Relaxed structures: Cmc21 Rb2Se3(110) on Pnma GeSe(100)

2 cells of Rb2Se3(110) on 6 of GeSe(100), with [001] along [010]; the film is strained by +2.8% and −3.9% in the plane and +0.3% along its normal. The learned potential PET-MAD placed the film on the substrate, for up to three pairs of terminations. DFT then relaxed up to 6 Å on each side of the interface, with the rest of the substrate held and the rest of the film rigid, and the same atoms of each slab alone.

The interface (60 Ge, 32 Rb and 108 Se atoms), relaxed in r2SCAN+rVV10:
200
Lattice="7.5709 0 0 0 13.7133 0 0 0 67.2" pbc="T T F"
Ge 2.833 2.819 7.664
Ge 6.619 2.819 7.664
Ge 2.833 7.39 7.664
Ge 6.619 7.39 7.664
Ge 2.833 11.962 7.664
Ge 6.619 11.962 7.664
Se 0.943 4.536 7.876
Se 4.729 4.536 7.876
Se 0.943 9.107 7.876
Se 4.729 9.107 7.876
Se 0.943 13.678 7.876
Se 4.729 13.678 7.876
Se 2.837 2.262 10.137
Se 6.622 2.262 10.137
Se 2.837 6.833 10.137
Se 6.622 6.833 10.137
Se 2.837 11.404 10.137
Se 6.622 11.404 10.137
Ge 0.944 0.552 10.352
Ge 4.729 0.552 10.352
Ge 0.944 5.123 10.352
Ge 4.729 5.123 10.352
Ge 0.944 9.694 10.352
Ge 4.729 9.694 10.352
Ge 2.839 4.04 13.18
Ge 6.625 4.04 13.18
Ge 2.839 8.611 13.18
Ge 6.625 8.611 13.18
Ge 2.839 13.182 13.18
Ge 6.625 13.182 13.18
Se 0.946 2.337 13.448
Se 4.732 2.337 13.448
Se 0.946 6.908 13.448
Se 4.732 6.908 13.448
Se 0.946 11.479 13.448
Se 4.732 11.479 13.448
Se 2.839 0.052 15.676
Se 6.625 0.052 15.676
Se 2.839 4.623 15.676
Se 6.625 4.623 15.676
Se 2.839 9.194 15.676
Se 6.625 9.194 15.676
Ge 0.946 1.754 15.944
Ge 4.732 1.754 15.944
Ge 0.946 6.325 15.944
Ge 4.732 6.325 15.944
Ge 0.946 10.896 15.944
Ge 4.732 10.896 15.944
Ge 2.839 2.817 18.632
Ge 6.625 2.817 18.632
Ge 2.839 7.388 18.632
Ge 6.625 7.388 18.632
Ge 2.839 11.959 18.632
Ge 6.625 11.959 18.632
Se 0.946 4.519 18.9
Se 4.732 4.519 18.9
Se 0.946 9.091 18.9
Se 4.732 9.091 18.9
Se 0.946 13.662 18.9
Se 4.732 13.662 18.9
Se 2.839 2.234 21.129
Se 6.625 2.234 21.129
Se 2.839 6.805 21.129
Se 6.625 6.805 21.129
Se 2.839 11.376 21.129
Se 6.625 11.376 21.129
Ge 0.946 0.531 21.396
Ge 4.732 0.531 21.396
Ge 0.946 5.103 21.396
Ge 4.732 5.103 21.396
Ge 0.946 9.674 21.396
Ge 4.732 9.674 21.396
Ge 2.839 4.04 24.084
Ge 6.625 4.04 24.084
Ge 2.839 8.611 24.084
Ge 6.625 8.611 24.084
Ge 2.839 13.182 24.084
Ge 6.625 13.182 24.084
Se 0.946 2.337 24.352
Se 4.732 2.337 24.352
Se 0.946 6.908 24.352
Se 4.732 6.908 24.352
Se 0.946 11.479 24.352
Se 4.732 11.479 24.352
Se 2.839 0.052 26.581
Se 6.625 0.052 26.581
Se 2.839 4.623 26.581
Se 6.625 4.623 26.581
Se 2.839 9.194 26.581
Se 6.625 9.194 26.581
Ge 0.946 1.754 26.849
Ge 4.732 1.754 26.849
Ge 0.946 6.325 26.849
Ge 4.732 6.325 26.849
Ge 0.946 10.896 26.849
Ge 4.732 10.896 26.849
Ge 6.627 2.955 29.517
Ge 2.817 2.922 29.56
Ge 6.609 11.96 29.583
Se 0.944 4.624 29.742
Ge 2.834 11.932 29.675
Ge 6.667 7.426 29.763
Se 0.955 13.67 29.802
Se 4.711 13.683 29.82
Se 4.71 4.625 29.889
Ge 2.791 7.391 29.852
Se 0.942 9.135 30.034
Se 4.725 9.109 29.994
Se 6.639 2.294 32.019
Se 2.82 2.278 32.074
Se 6.58 11.534 32.09
Ge 0.957 0.555 32.233
Se 6.634 6.713 32.246
Se 2.848 11.496 32.218
Ge 4.721 0.596 32.252
Se 2.831 6.803 32.339
Ge 0.953 4.973 32.428
Ge 4.702 5.058 32.401
Ge 4.735 9.786 32.403
Ge 0.896 9.902 32.587
Se 0.119 4.937 35.222
Se 0.298 11.519 35.153
Rb 6.77 1.203 35.304
Rb 6.728 8.218 35.303
Se 1.494 3.4 36.431
Se 1.598 10.152 36.608
Rb 4.865 11.309 37.04
Rb 4.795 4.456 37.067
Se 3.951 1.013 37.238
Se 3.962 7.898 37.295
Se 0.147 2.743 38.269
Rb 1.146 6.205 38.377
Se 0.123 9.58 38.371
Rb 1.149 13.029 38.378
Se 5.353 0.349 39.063
Se 5.38 7.204 39.094
Se 4.003 5.656 40.292
Se 4.003 12.512 40.292
Rb 2.858 2.254 40.426
Rb 2.858 9.111 40.426
Rb 6.643 3.672 41.428
Rb 6.643 10.528 41.428
Se 0.226 0.276 41.569
Se 0.226 7.133 41.569
Se 1.571 5.558 42.77
Se 1.571 12.415 42.77
Rb 4.94 6.595 43.482
Rb 4.94 13.452 43.482
Se 4.011 3.228 43.627
Se 4.011 10.085 43.627
Se 0.194 4.869 44.596
Se 0.194 11.726 44.596
Rb 1.157 1.492 44.726
Rb 1.157 8.348 44.726
Se 5.378 2.513 45.454
Se 5.378 9.37 45.454
Se 4.003 0.959 46.644
Se 4.003 7.816 46.644
Rb 2.858 4.414 46.779
Rb 2.858 11.271 46.779
Rb 6.643 5.831 47.781
Rb 6.643 12.688 47.781
Se 0.226 2.436 47.921
Se 0.226 9.293 47.921
Se 1.571 0.862 49.122
Se 1.571 7.718 49.122
Rb 4.94 1.898 49.834
Rb 4.94 8.755 49.834
Se 4.011 5.388 49.979
Se 4.011 12.245 49.979
Se 0.194 0.173 50.948
Se 0.194 7.029 50.948
Rb 1.157 3.652 51.078
Rb 1.157 10.508 51.078
Se 5.378 4.673 51.806
Se 5.378 11.53 51.806
Se 4.003 3.119 52.996
Se 4.003 9.975 52.996
Rb 2.858 6.574 53.131
Rb 2.858 13.431 53.131
Rb 6.643 1.135 54.133
Rb 6.643 7.991 54.133
Se 0.226 4.596 54.273
Se 0.226 11.453 54.273
Se 1.572 3.027 55.492
Se 1.572 9.884 55.492
Rb 4.918 4.044 56.23
Rb 4.918 10.901 56.23
Se 3.963 0.658 56.261
Se 3.963 7.515 56.261
Se 0.218 2.398 57.356
Rb 1.04 5.861 57.412
Se 0.218 9.255 57.356
Rb 1.04 12.718 57.412
Se 5.234 6.804 58.15
Se 5.234 13.661 58.15
Rb 3.053 2.148 59.374
Rb 3.053 9.005 59.374
Se 3.753 5.551 59.505
Se 3.753 12.408 59.505

The strained slab of Cmc21 Rb2Se3(110) alone (32 Rb and 48 Se atoms), relaxed in r2SCAN+rVV10:
80
Lattice="7.5709 0 0 0 13.7133 0 0 0 38.4" pbc="T T F"
Se 0.012 4.683 7.019
Se 0.011 11.539 7.018
Rb 6.812 1.224 7.13
Rb 6.808 8.082 7.13
Se 1.459 3.375 8.355
Se 1.458 10.23 8.354
Rb 4.822 4.374 9.072
Rb 4.822 11.231 9.072
Se 3.983 0.977 9.155
Se 3.982 7.834 9.155
Se 0.157 2.704 10.23
Se 0.157 9.561 10.23
Rb 1.129 6.165 10.263
Rb 1.129 13.021 10.263
Se 5.368 0.321 10.992
Se 5.368 7.178 10.992
Se 4 5.633 12.211
Se 4 12.49 12.211
Rb 2.856 2.232 12.346
Rb 2.856 9.089 12.346
Rb 6.64 3.649 13.348
Rb 6.64 10.506 13.348
Se 0.223 0.254 13.488
Se 0.223 7.111 13.488
Se 1.569 5.536 14.689
Se 1.569 12.393 14.689
Rb 4.937 6.573 15.402
Rb 4.937 13.429 15.402
Se 4.008 3.206 15.546
Se 4.008 10.063 15.546
Se 0.191 4.847 16.516
Se 0.191 11.704 16.516
Rb 1.154 1.469 16.645
Rb 1.154 8.326 16.645
Se 5.376 2.491 17.374
Se 5.376 9.348 17.374
Se 4 0.937 18.564
Se 4 7.793 18.564
Rb 2.856 4.392 18.698
Rb 2.856 11.249 18.698
Rb 6.64 5.809 19.7
Rb 6.64 12.666 19.7
Se 0.223 2.414 19.841
Se 0.223 9.27 19.841
Se 1.569 0.839 21.041
Se 1.569 7.696 21.041
Rb 4.937 1.876 21.754
Rb 4.937 8.733 21.754
Se 4.008 5.366 21.899
Se 4.008 12.223 21.899
Se 0.191 0.15 22.868
Se 0.191 7.007 22.868
Rb 1.154 3.629 22.998
Rb 1.154 10.486 22.998
Se 5.376 4.651 23.726
Se 5.376 11.507 23.726
Se 4 3.097 24.916
Se 4 9.953 24.916
Rb 2.856 6.552 25.051
Rb 2.856 13.408 25.051
Rb 6.64 1.113 26.052
Rb 6.64 7.969 26.052
Se 0.223 4.574 26.193
Se 0.223 11.43 26.193
Se 1.569 3.005 27.411
Se 1.569 9.862 27.411
Rb 4.915 4.022 28.149
Rb 4.915 10.879 28.149
Se 3.96 0.636 28.181
Se 3.96 7.492 28.181
Se 0.216 2.376 29.276
Rb 1.037 5.839 29.332
Se 0.216 9.233 29.276
Rb 1.037 12.696 29.332
Se 5.231 6.782 30.07
Se 5.231 13.639 30.07
Rb 3.05 2.126 31.294
Rb 3.05 8.983 31.294
Se 3.75 5.529 31.425
Se 3.75 12.385 31.425
